Relaxed point defects in LiTa3O8 (P21/c)

Each is one defect in a periodic cell, named by the atoms that it adds and removes. Nearby atoms may have rearranged, and its site needn't be the most stable one. Unless it was free, the lattice is the bulk crystal's, which may come from another functional.

Co in place of one Ta atom (CoLi8O64Ta23, atomic moments summing to 1.8 μB), loosely relaxed in r2SCAN:
96
Lattice="7.4633 -5.0443 0.0059 7.4633 5.0443 0.0059 2.9227 0 14.5844" pbc="T T T"
O 9.852 -0.561 0.597
O 2.493 -0.528 0.586
O 6.149 2.794 0.72
O 6.202 -2.119 0.76
Li 8.808 -3.797 1.171
Ta 5.153 1.219 1.173
Li 8.882 1.208 1.18
Ta 12.778 1.304 1.186
O 14.506 0.285 1.433
O 7.033 0.256 1.544
O 3.512 2.142 1.48
O 11.049 2.131 1.492
O 8.312 -1.886 2.295
O 4.744 -0.452 2.282
O 12.143 -0.416 2.251
O 8.528 3.001 2.267
Ta 2.973 -1.337 2.436
Co 6.65 -1.239 2.383
Ta 10.386 -1.23 2.432
Ta 6.814 3.705 2.372
O 5.895 -2.944 3.121
O 5.84 2.045 3.116
O 2.134 0.33 3.158
O 9.599 0.393 3.177
O 10.439 -2.188 4.061
O 6.814 -0.472 4.119
O 14.264 -0.46 4.138
O 10.54 2.872 4.136
Ta 9.698 -3.88 4.866
Ta 5.871 1.146 4.885
Ta 9.702 1.217 4.893
Ta 13.325 1.234 4.876
O 7.958 -2.976 5.034
O 4.133 0.484 5.019
O 11.613 0.507 5.013
O 7.96 2.091 5.033
O 9.114 -0.401 5.81
O 5.623 2.812 5.823
O 9.062 4.632 5.803
O 5.635 -2.207 5.858
Li 3.796 -1.308 6.144
Ta 7.443 -1.323 6.116
Li 11.256 -1.293 6.13
Ta 7.374 3.734 6.161
O 6.533 0.312 6.551
O 13.964 0.329 6.575
O 10.201 -3.06 6.707
O 10.199 1.995 6.729
O 7.667 -1.989 7.851
O 7.639 3.053 7.876
O 3.876 -0.342 7.993
O 11.341 -0.341 8.007
Ta 10.437 -3.75 8.416
Li 6.622 1.281 8.434
Ta 10.431 1.29 8.437
Li 14.068 1.288 8.417
O 12.23 -2.851 8.734
O 12.226 2.192 8.736
O 8.769 -4.651 8.772
O 8.765 0.393 8.774
O 9.899 -2.102 9.545
O 6.25 -0.497 9.543
O 13.709 -0.491 9.565
O 9.891 2.944 9.552
Ta 4.543 -1.216 9.663
Ta 8.151 -1.223 9.714
Ta 12.002 -1.215 9.669
Ta 8.152 3.842 9.725
O 3.582 0.438 10.431
O 11.045 0.44 10.447
O 7.334 -2.857 10.493
O 7.326 2.191 10.495
O 8.259 -0.329 11.394
O 15.724 -0.333 11.419
O 12.01 2.962 11.449
O 12.011 -2.078 11.46
Ta 11.044 -3.746 12.213
Ta 7.442 1.306 12.167
Ta 11.051 1.316 12.225
Ta 14.905 1.315 12.195
O 9.348 -3.005 12.327
O 5.696 0.424 12.342
O 9.341 2.028 12.342
O 13.163 0.419 12.362
O 6.822 -2.116 13.112
O 14.285 -2.129 13.135
O 3.36 -0.332 13.152
O 10.82 -0.321 13.16
Ta 12.602 -1.249 13.446
Ta 5.157 -1.224 13.468
Li 9.011 -1.211 13.493
Li 8.971 3.81 13.469
O 11.704 -2.875 13.884
O 11.717 2.185 13.894
O 7.939 0.524 14.035
O 15.425 0.595 14.05

Co in place of one Ta atom (CoLi8O64Ta23, charge +2, atomic moments summing to 3.5 μB), loosely relaxed in r2SCAN:
96
Lattice="7.4633 -5.0443 0.0059 7.4633 5.0443 0.0059 2.9227 0 14.5844" pbc="T T T"
O 2.469 -0.507 0.566
O 9.912 -0.527 0.609
O 6.141 -2.181 0.73
O 6.161 2.868 0.718
Li 8.835 -3.794 1.105
Ta 5.276 1.229 1.127
Ta 12.657 1.231 1.136
Li 8.873 1.259 1.149
O 14.48 0.357 1.443
O 7.04 0.325 1.501
O 3.591 2.12 1.501
O 11.016 2.157 1.508
O 8.521 -2.044 2.282
O 4.715 -0.402 2.286
O 12.154 -0.416 2.258
O 8.512 3.049 2.281
Ta 6.808 -1.349 2.382
Ta 10.43 -1.346 2.432
Ta 2.951 -1.227 2.377
Ta 6.812 3.781 2.371
O 5.834 2.106 3.148
O 5.825 -2.964 3.169
O 2.14 0.366 3.22
O 9.596 0.308 3.254
O 10.51 2.914 4.116
O 10.531 -2.165 4.159
O 6.819 -0.494 4.234
O 14.265 -0.434 4.187
Ta 9.752 1.328 4.821
Ta 9.669 -3.783 4.917
Ta 5.85 1.235 4.854
Ta 13.339 1.22 4.957
O 7.912 -2.915 5.052
O 4.157 0.515 5.079
O 11.603 0.541 5.091
O 7.931 2.057 5.075
O 8.95 -0.478 5.744
O 9.091 4.654 5.835
O 5.661 -2.144 5.883
Co 7.302 -1.304 5.949
O 5.649 2.782 5.912
Li 11.336 -1.343 6.215
Li 3.753 -1.22 6.165
Ta 7.436 3.747 6.197
O 6.632 0.238 6.583
O 13.977 0.326 6.628
O 10.166 -3.039 6.748
O 10.123 1.914 6.724
O 7.701 -1.864 7.498
O 7.673 3.03 7.889
O 3.887 -0.351 7.982
O 11.328 -0.365 8.004
Ta 10.431 -3.769 8.447
Ta 10.42 1.253 8.445
Li 13.989 1.171 8.491
Li 6.669 1.275 8.521
O 12.225 -2.869 8.74
O 8.733 0.351 8.746
O 12.215 2.163 8.7
O 8.758 -4.664 8.771
O 9.862 -2.118 9.528
O 6.296 -0.585 9.451
Ta 4.543 -1.248 9.634
O 13.715 -0.527 9.574
O 9.915 2.929 9.552
Ta 12.006 -1.237 9.675
Ta 8.169 3.819 9.736
Ta 8.17 -1.176 9.826
O 7.316 -2.877 10.41
O 3.602 0.419 10.42
O 11.02 0.428 10.43
O 7.338 2.161 10.481
O 8.297 -0.346 11.449
O 15.728 -0.347 11.42
O 12.02 2.959 11.429
O 11.997 -2.084 11.451
Ta 14.88 1.31 12.133
Ta 11.037 -3.737 12.201
Ta 11.043 1.317 12.209
Ta 7.415 1.374 12.205
O 9.326 -3.025 12.302
O 5.709 0.42 12.317
O 13.143 0.418 12.329
O 9.337 2.034 12.334
O 6.824 -2.127 13.078
O 14.274 -2.11 13.134
O 3.372 -0.326 13.143
O 10.812 -0.313 13.168
Ta 5.158 -1.227 13.43
Li 8.995 3.845 13.441
Li 8.975 -1.247 13.451
Ta 12.578 -1.206 13.478
O 11.7 -2.856 13.875
O 11.716 2.191 13.872
O 7.94 0.524 14.018
O 15.361 0.555 14.009

Co in place of one Ta atom (CoLi8O64Ta23, charge -4, atomic moments summing to 2.1 μB), loosely relaxed in r2SCAN:
96
Lattice="7.4633 -5.0443 0.0059 7.4633 5.0443 0.0059 2.9227 0 14.5844" pbc="T T T"
O 9.959 -0.482 0.549
O 2.475 -0.536 0.571
O 6.13 -2.196 0.735
O 6.166 2.848 0.7
Ta 5.154 1.241 1.201
Ta 12.659 1.199 1.207
Li 9.024 -3.673 1.302
Li 8.909 1.118 1.324
O 14.56 0.363 1.42
O 3.564 2.079 1.429
O 7.058 0.31 1.455
O 11.016 2.138 1.506
O 8.478 -2.074 2.304
O 4.662 -0.419 2.272
O 12.301 -0.39 2.277
O 8.494 3.065 2.289
Ta 6.73 3.799 2.323
Ta 6.847 -1.32 2.364
Co 10.39 -1.276 2.377
Ta 2.901 -1.308 2.461
O 5.84 2.052 3.137
O 5.824 -2.988 3.169
O 2.132 0.359 3.188
O 9.516 0.412 3.172
O 10.556 -2.171 4.192
O 6.792 -0.46 4.2
O 14.303 -0.455 4.195
O 10.537 2.872 4.153
Ta 9.754 -3.676 4.811
Ta 9.694 1.159 4.801
Ta 5.839 1.23 4.925
Ta 13.316 1.2 4.943
O 11.595 0.485 5.048
O 7.921 -2.949 5.061
O 4.139 0.476 5.055
O 7.95 2.085 5.054
O 9.073 -0.404 5.845
O 9.116 4.647 5.85
O 5.595 -2.215 5.881
O 5.62 2.843 5.864
Li 3.672 -1.276 6.048
Li 11.241 -1.317 5.989
Ta 7.395 -1.284 6.142
Ta 7.495 3.77 6.119
O 6.498 0.343 6.612
O 13.975 0.326 6.611
O 10.175 -3.053 6.745
O 10.187 2.01 6.752
O 7.628 -1.999 7.864
O 7.649 3.054 7.865
O 3.868 -0.347 7.99
O 11.332 -0.342 7.993
Ta 10.414 -3.765 8.439
Li 6.609 1.289 8.401
Ta 10.424 1.291 8.421
Li 14.082 1.263 8.413
O 12.23 -2.869 8.726
O 12.237 2.178 8.739
O 8.76 -4.656 8.782
O 8.762 0.39 8.769
O 9.903 -2.1 9.544
O 6.223 -0.496 9.551
O 13.691 -0.5 9.556
O 9.914 2.946 9.56
Ta 4.516 -1.226 9.661
Ta 8.126 -1.241 9.706
Ta 11.983 -1.23 9.657
Ta 8.125 3.775 9.706
O 3.583 0.432 10.444
O 7.34 -2.862 10.494
O 11.048 0.424 10.451
O 7.336 2.176 10.496
O 12.002 -2.105 11.422
O 8.228 -0.335 11.381
O 15.692 -0.333 11.39
O 12.013 2.952 11.443
Ta 11.064 -3.735 12.24
Ta 7.458 1.283 12.219
Ta 11.066 1.291 12.229
Ta 14.923 1.288 12.201
O 9.358 -3.009 12.346
O 13.148 0.43 12.347
O 9.361 2.026 12.336
O 5.68 0.425 12.35
O 6.815 -2.121 13.112
O 14.297 -2.119 13.107
O 3.346 -0.343 13.142
O 10.816 -0.343 13.155
Ta 5.149 -1.235 13.464
Ta 12.637 -1.213 13.505
Li 8.959 3.793 13.497
Li 8.979 -1.244 13.567
O 11.718 -2.862 13.894
O 11.711 2.176 13.892
O 7.933 0.52 14.02
O 15.394 0.533 14.035

Co in place of one Ta atom (CoLi8O64Ta23, charge -3, atomic moments summing to 3 μB), loosely relaxed in r2SCAN:
96
Lattice="7.4633 -5.0443 0.0059 7.4633 5.0443 0.0059 2.9227 0 14.5844" pbc="T T T"
O 9.942 -0.462 0.534
O 2.468 -0.533 0.561
O 6.136 -2.201 0.731
O 6.167 2.846 0.692
Ta 5.162 1.247 1.191
Ta 12.66 1.194 1.201
Li 8.997 -3.693 1.274
Li 8.897 1.145 1.306
O 7.049 0.309 1.444
O 14.554 0.359 1.409
O 3.563 2.077 1.426
O 11.019 2.147 1.488
O 8.495 -2.067 2.289
O 4.66 -0.42 2.262
O 12.286 -0.394 2.26
O 8.497 3.066 2.274
Ta 6.734 3.795 2.324
Ta 6.859 -1.319 2.359
Co 10.397 -1.286 2.371
Ta 2.914 -1.31 2.464
O 5.843 2.056 3.13
O 5.831 -2.985 3.161
O 2.126 0.358 3.174
O 9.523 0.41 3.157
O 10.534 2.87 4.147
O 10.57 -2.169 4.19
O 6.794 -0.456 4.192
O 14.302 -0.454 4.186
Ta 9.758 -3.673 4.787
Ta 9.691 1.146 4.787
Ta 5.835 1.234 4.912
Ta 13.316 1.202 4.929
O 11.595 0.494 5.046
O 7.928 -2.942 5.059
O 4.139 0.477 5.052
O 7.955 2.09 5.051
O 9.072 -0.398 5.847
O 9.117 4.655 5.842
O 5.602 -2.215 5.881
O 5.631 2.842 5.87
Li 3.664 -1.276 6.043
Ta 7.392 -1.281 6.134
Li 11.273 -1.299 6.053
Ta 7.498 3.774 6.112
O 6.495 0.343 6.606
O 13.976 0.324 6.603
O 10.168 -3.054 6.744
O 10.187 2.015 6.745
O 7.63 -1.988 7.87
O 7.658 3.062 7.871
O 3.86 -0.347 7.995
O 11.327 -0.346 7.986
Ta 10.413 -3.763 8.424
Li 6.599 1.303 8.381
Ta 10.427 1.293 8.403
Li 14.074 1.273 8.394
O 12.216 -2.859 8.722
O 12.227 2.186 8.739
O 8.751 -4.65 8.788
O 8.756 0.396 8.771
O 9.884 -2.097 9.539
O 6.228 -0.492 9.546
O 13.693 -0.498 9.55
O 9.897 2.946 9.552
Ta 4.521 -1.218 9.661
Ta 8.134 -1.219 9.702
Ta 11.986 -1.222 9.659
Ta 8.131 3.793 9.705
O 3.576 0.435 10.44
O 11.042 0.428 10.442
O 7.337 -2.851 10.496
O 7.339 2.184 10.498
O 11.997 -2.102 11.412
O 8.242 -0.329 11.379
O 15.707 -0.331 11.39
O 12.005 2.954 11.436
Ta 11.059 -3.727 12.233
Ta 7.443 1.293 12.221
Ta 11.057 1.295 12.222
Ta 14.909 1.296 12.195
O 9.35 -3.009 12.332
O 5.685 0.423 12.332
O 13.153 0.431 12.327
O 9.354 2.027 12.325
O 6.815 -2.125 13.101
O 14.297 -2.123 13.101
O 3.353 -0.337 13.135
O 10.818 -0.34 13.14
Ta 5.146 -1.232 13.465
Ta 12.631 -1.205 13.507
Li 8.974 3.802 13.5
Li 8.988 -1.241 13.566
O 11.716 -2.859 13.882
O 11.711 2.178 13.88
O 7.937 0.521 14.002
O 15.397 0.539 14.012

Co in place of one Ta atom (CoLi8O64Ta23, charge -1, atomic moments summing to 1 μB), loosely relaxed in r2SCAN:
96
Lattice="7.4633 -5.0443 0.0059 7.4633 5.0443 0.0059 2.9227 0 14.5844" pbc="T T T"
O 2.466 -0.53 0.594
O 9.947 -0.548 0.583
O 6.154 -2.196 0.727
O 6.142 2.84 0.724
Ta 5.237 1.207 1.139
Ta 12.686 1.221 1.146
Li 8.888 -3.83 1.177
Li 8.893 1.225 1.175
O 7.032 0.307 1.476
O 14.488 0.317 1.451
O 3.577 2.109 1.498
O 11.036 2.137 1.498
O 8.519 -2.047 2.279
O 4.707 -0.436 2.286
O 12.171 -0.437 2.264
O 8.51 3.024 2.273
Ta 6.805 -1.338 2.4
Ta 10.42 -1.309 2.435
Ta 6.798 3.734 2.398
Ta 2.949 -1.314 2.494
O 5.843 -2.978 3.165
O 2.124 0.35 3.217
O 9.62 0.331 3.184
O 5.857 2.061 3.161
O 10.541 -2.167 4.136
O 10.492 2.842 4.137
O 6.825 -0.491 4.207
O 14.269 -0.443 4.18
Ta 9.65 -3.772 4.904
Ta 9.675 1.107 4.944
Ta 5.845 1.18 4.936
O 4.133 0.491 5.049
Ta 13.343 1.258 4.991
O 7.93 -2.928 5.095
O 11.615 0.52 5.098
O 7.964 2.09 5.056
O 8.952 -0.417 5.792
O 9.087 4.672 5.843
O 5.669 -2.156 5.908
O 5.64 2.795 5.905
Co 7.307 -1.229 5.974
Li 3.787 -1.272 6.136
Li 11.293 -1.328 6.181
Ta 7.448 3.731 6.157
O 6.554 0.264 6.574
O 13.97 0.304 6.615
O 10.222 -3.043 6.723
O 10.187 1.998 6.738
O 7.656 -1.866 7.728
O 7.667 3.047 7.874
O 3.863 -0.334 8
O 11.334 -0.326 8.002
Li 14.053 1.334 8.329
Ta 10.422 -3.75 8.432
Li 6.623 1.252 8.384
Ta 10.435 1.309 8.449
O 12.231 -2.852 8.731
O 12.227 2.21 8.74
O 8.75 -4.639 8.761
O 8.759 0.446 8.767
O 9.898 -2.089 9.52
Ta 8.094 -1.254 9.459
O 6.209 -0.458 9.541
O 13.697 -0.497 9.551
O 9.89 2.965 9.56
Ta 4.523 -1.202 9.676
Ta 11.987 -1.221 9.665
Ta 8.133 3.84 9.727
O 7.326 -2.846 10.429
O 11.046 0.45 10.44
O 3.561 0.456 10.439
O 7.324 2.209 10.49
O 8.219 -0.329 11.293
O 12.01 -2.077 11.45
O 15.72 -0.311 11.404
O 12.007 2.969 11.456
Ta 7.476 1.208 12.104
Ta 14.9 1.359 12.131
Ta 11.056 -3.732 12.234
Ta 11.057 1.298 12.227
O 9.339 -3.01 12.331
O 5.673 0.426 12.343
O 13.17 0.434 12.335
O 9.346 2.013 12.336
O 6.822 -2.106 13.097
O 14.302 -2.147 13.112
O 3.35 -0.325 13.162
O 10.84 -0.33 13.157
Ta 12.678 -1.244 13.44
Li 8.923 3.787 13.436
Ta 5.146 -1.219 13.475
Li 9.021 -1.249 13.455
O 11.713 -2.851 13.887
O 11.72 2.183 13.898
O 7.941 0.508 14.009
O 15.376 0.552 14.015

Co in place of one Ta atom (CoLi8O64Ta23, charge +1, atomic moments summing to 2.7 μB), loosely relaxed in r2SCAN:
96
Lattice="7.4633 -5.0443 0.0059 7.4633 5.0443 0.0059 2.9227 0 14.5844" pbc="T T T"
O 9.831 -0.58 0.627
O 2.509 -0.54 0.584
O 6.14 2.802 0.726
O 6.197 -2.08 0.761
Li 8.877 -3.866 1.099
Ta 5.112 1.242 1.169
Li 8.912 1.227 1.157
Ta 12.793 1.317 1.161
O 14.521 0.306 1.441
O 11.063 2.114 1.493
O 3.48 2.151 1.472
O 7.015 0.255 1.558
O 8.244 -1.868 2.347
O 4.747 -0.442 2.287
O 12.177 -0.398 2.273
O 8.541 2.987 2.253
Ta 2.981 -1.343 2.436
Co 6.666 -1.252 2.403
Ta 10.456 -1.186 2.438
Ta 6.841 3.709 2.364
O 5.895 -2.902 3.116
O 5.86 2.036 3.107
O 2.143 0.318 3.154
O 9.564 0.368 3.177
O 10.443 -2.196 4.037
O 6.796 -0.484 4.083
O 14.267 -0.457 4.129
O 10.534 2.857 4.13
Ta 9.704 -3.873 4.861
Ta 5.864 1.177 4.905
Ta 9.695 1.219 4.91
Ta 13.327 1.227 4.883
O 7.955 -2.979 5.018
O 4.14 0.491 5.015
O 11.611 0.504 4.99
O 7.95 2.091 5.03
O 9.102 -0.415 5.795
O 5.612 2.825 5.821
O 9.065 4.634 5.797
O 5.637 -2.209 5.851
Ta 7.449 -1.354 6.143
Li 3.811 -1.308 6.17
Li 11.257 -1.285 6.171
Ta 7.391 3.742 6.162
O 6.538 0.294 6.527
O 13.956 0.332 6.564
O 10.197 -3.06 6.698
O 10.19 1.979 6.725
O 7.674 -2.007 7.861
O 7.641 3.055 7.869
O 3.875 -0.337 7.994
O 11.338 -0.34 8.014
Ta 10.432 -3.749 8.415
Ta 10.426 1.288 8.449
Li 14.049 1.283 8.435
Li 6.619 1.281 8.456
O 12.225 -2.851 8.734
O 12.22 2.194 8.731
O 8.764 -4.651 8.769
O 8.756 0.389 8.774
O 6.252 -0.503 9.543
O 9.896 -2.104 9.551
O 13.707 -0.497 9.568
O 9.888 2.943 9.554
Ta 4.541 -1.217 9.662
Ta 8.155 -1.216 9.733
Ta 11.999 -1.219 9.676
Ta 8.153 3.847 9.725
O 3.576 0.438 10.429
O 11.04 0.442 10.449
O 7.322 -2.861 10.488
O 7.319 2.189 10.487
O 8.261 -0.332 11.411
O 15.726 -0.34 11.424
O 12.009 -2.075 11.473
O 12.013 2.963 11.452
Ta 11.04 -3.753 12.207
Ta 7.435 1.32 12.16
Ta 11.049 1.318 12.224
Ta 14.899 1.313 12.177
O 9.343 -3.013 12.325
O 5.696 0.426 12.341
O 9.337 2.028 12.347
O 13.162 0.415 12.374
O 6.832 -2.122 13.117
O 14.281 -2.127 13.143
O 3.365 -0.332 13.16
O 10.817 -0.316 13.175
Ta 12.593 -1.254 13.448
Li 9 -1.191 13.448
Li 8.988 3.808 13.448
Ta 5.166 -1.229 13.454
O 11.695 -2.877 13.892
O 11.717 2.187 13.895
O 7.931 0.53 14.044
O 15.438 0.593 14.052

Co in place of one Ta atom (CoLi8O64Ta23, charge +4), loosely relaxed in r2SCAN:
96
Lattice="7.4633 -5.0443 0.0059 7.4633 5.0443 0.0059 2.9227 0 14.5844" pbc="T T T"
O 2.454 -0.496 0.548
O 9.886 -0.506 0.63
O 6.119 -2.231 0.69
O 6.159 2.876 0.717
Li 8.775 -3.787 1.091
Ta 12.631 1.164 1.13
Li 8.818 1.271 1.094
Ta 5.245 1.252 1.173
O 7.033 0.328 1.469
O 14.455 0.347 1.491
O 11.019 2.146 1.512
O 3.584 2.153 1.577
O 8.498 -2.046 2.253
Ta 6.78 -1.365 2.265
Ta 2.946 -1.219 2.287
O 4.717 -0.414 2.266
O 12.134 -0.411 2.295
O 8.533 3.007 2.291
Ta 10.373 -1.283 2.442
Ta 6.821 3.713 2.357
O 5.806 -2.929 3.212
O 2.109 0.34 3.192
O 5.863 2.084 3.17
O 9.566 0.319 3.335
O 10.588 2.985 4.121
O 10.434 -2.136 4.195
O 6.79 -0.486 4.161
O 14.258 -0.487 4.193
Ta 9.812 1.479 4.806
Ta 9.635 -3.832 4.873
Ta 13.362 1.087 4.882
O 7.855 -2.993 4.995
Ta 5.842 1.261 4.961
O 11.595 0.535 5.1
O 4.099 0.586 5.077
O 7.954 2.08 5.089
Co 7.171 -1.337 5.68
O 9.007 -0.685 5.734
O 5.689 -2.152 5.893
O 9.098 4.635 5.851
O 5.647 2.832 5.955
Li 11.412 -1.289 6.244
Li 3.8 -1.121 6.187
Ta 7.454 3.736 6.253
O 6.542 0.189 6.465
O 13.986 0.34 6.628
O 10.096 1.87 6.739
O 10.098 -3.039 6.764
O 8.607 -1.253 6.849
O 7.681 3.003 7.925
O 11.312 -0.366 8.021
O 3.886 -0.347 8.001
Ta 10.409 -3.79 8.496
Li 13.911 1.096 8.54
Li 6.681 1.239 8.536
Ta 10.413 1.252 8.482
O 12.201 -2.869 8.741
O 12.212 2.167 8.677
O 8.744 -4.687 8.796
O 8.729 0.317 8.821
O 9.834 -2.127 9.536
O 6.34 -0.642 9.45
Ta 4.562 -1.248 9.641
O 13.71 -0.546 9.594
O 9.918 2.92 9.574
Ta 11.998 -1.247 9.695
Ta 8.163 3.784 9.777
Ta 8.18 -1.168 9.988
O 7.313 -2.886 10.429
O 3.599 0.417 10.415
O 11.005 0.428 10.435
O 7.327 2.128 10.494
O 15.721 -0.366 11.446
O 12.021 2.959 11.43
O 11.977 -2.085 11.468
O 8.322 -0.35 11.587
Ta 14.853 1.278 12.148
Ta 11.011 -3.737 12.214
Ta 11.012 1.319 12.22
O 9.3 -3.033 12.298
O 5.695 0.416 12.311
O 13.113 0.409 12.335
Ta 7.382 1.406 12.263
O 9.312 2.05 12.35
O 6.81 -2.15 13.093
O 3.359 -0.328 13.143
O 14.243 -2.087 13.162
O 10.781 -0.303 13.187
Ta 5.149 -1.236 13.396
Li 8.913 -1.237 13.429
Li 9.008 3.841 13.428
Ta 12.531 -1.198 13.495
O 11.674 -2.856 13.886
O 11.694 2.198 13.865
O 15.34 0.506 14.009
O 7.884 0.556 14.064

Co in place of one Ta atom (CoLi8O64Ta23, charge +3, atomic moments summing to 1 μB), loosely relaxed in r2SCAN:
96
Lattice="7.4633 -5.0443 0.0059 7.4633 5.0443 0.0059 2.9227 0 14.5844" pbc="T T T"
O 2.444 -0.487 0.543
O 9.885 -0.5 0.635
O 6.111 -2.21 0.69
O 6.157 2.885 0.694
Li 8.8 -3.769 1.094
Ta 12.618 1.197 1.137
Ta 5.233 1.26 1.139
Li 8.832 1.268 1.113
O 7.025 0.338 1.47
O 14.46 0.365 1.459
O 3.573 2.153 1.523
O 11.002 2.158 1.512
O 4.699 -0.396 2.243
O 8.5 -2.039 2.258
Ta 6.78 -1.352 2.279
Ta 2.932 -1.192 2.294
O 12.129 -0.406 2.281
O 8.517 3.018 2.283
Ta 6.817 3.751 2.324
Ta 10.388 -1.312 2.466
O 5.828 2.113 3.131
O 5.799 -2.943 3.185
O 2.111 0.346 3.204
O 9.556 0.287 3.361
O 6.751 -0.473 4.138
O 10.569 2.967 4.113
O 10.488 -2.177 4.174
O 14.249 -0.481 4.171
Ta 9.809 1.464 4.808
Ta 9.631 -3.802 4.898
Ta 13.358 1.112 4.875
Ta 5.801 1.268 4.861
O 7.855 -2.959 4.993
O 4.125 0.51 5.037
O 11.593 0.526 5.094
O 7.938 2.035 5.095
Co 7.097 -1.301 5.712
O 9.083 4.625 5.829
O 5.636 -2.192 5.935
O 5.637 2.807 5.92
O 8.915 -0.738 5.995
Li 11.401 -1.318 6.245
Li 3.758 -1.155 6.192
Ta 7.442 3.723 6.225
O 6.535 0.185 6.468
O 13.976 0.315 6.612
O 10.188 -3.12 6.743
O 10.106 1.876 6.741
O 8.476 -1.359 7.047
O 7.674 3.007 7.911
O 3.912 -0.368 7.999
O 11.315 -0.369 8.023
Ta 10.445 -3.789 8.473
Li 13.909 1.094 8.507
Ta 10.416 1.253 8.489
Li 6.702 1.256 8.566
O 12.228 -2.869 8.75
O 12.218 2.152 8.714
O 8.763 -4.679 8.777
O 8.74 0.356 8.852
O 6.361 -0.64 9.442
O 9.855 -2.127 9.536
Ta 4.582 -1.249 9.64
O 13.718 -0.534 9.587
O 9.923 2.93 9.57
Ta 12.009 -1.244 9.695
Ta 8.179 3.813 9.759
Ta 8.211 -1.159 9.979
O 7.326 -2.875 10.433
O 3.621 0.409 10.424
O 11.017 0.424 10.446
O 7.331 2.154 10.491
O 15.731 -0.354 11.438
O 12.027 2.957 11.439
O 11.988 -2.082 11.466
O 8.332 -0.341 11.583
Ta 14.862 1.285 12.148
Ta 11.025 -3.733 12.206
Ta 11.021 1.32 12.221
Ta 7.389 1.418 12.245
O 9.312 -3.027 12.3
O 5.707 0.42 12.304
O 13.125 0.412 12.338
O 9.322 2.055 12.347
O 6.815 -2.141 13.093
O 3.365 -0.323 13.139
O 14.254 -2.083 13.162
O 10.792 -0.304 13.187
Ta 5.151 -1.233 13.389
Li 8.921 -1.231 13.431
Li 9.008 3.854 13.426
Ta 12.545 -1.192 13.508
O 11.685 -2.853 13.882
O 11.701 2.2 13.87
O 7.896 0.549 14.039
O 15.346 0.527 14.011
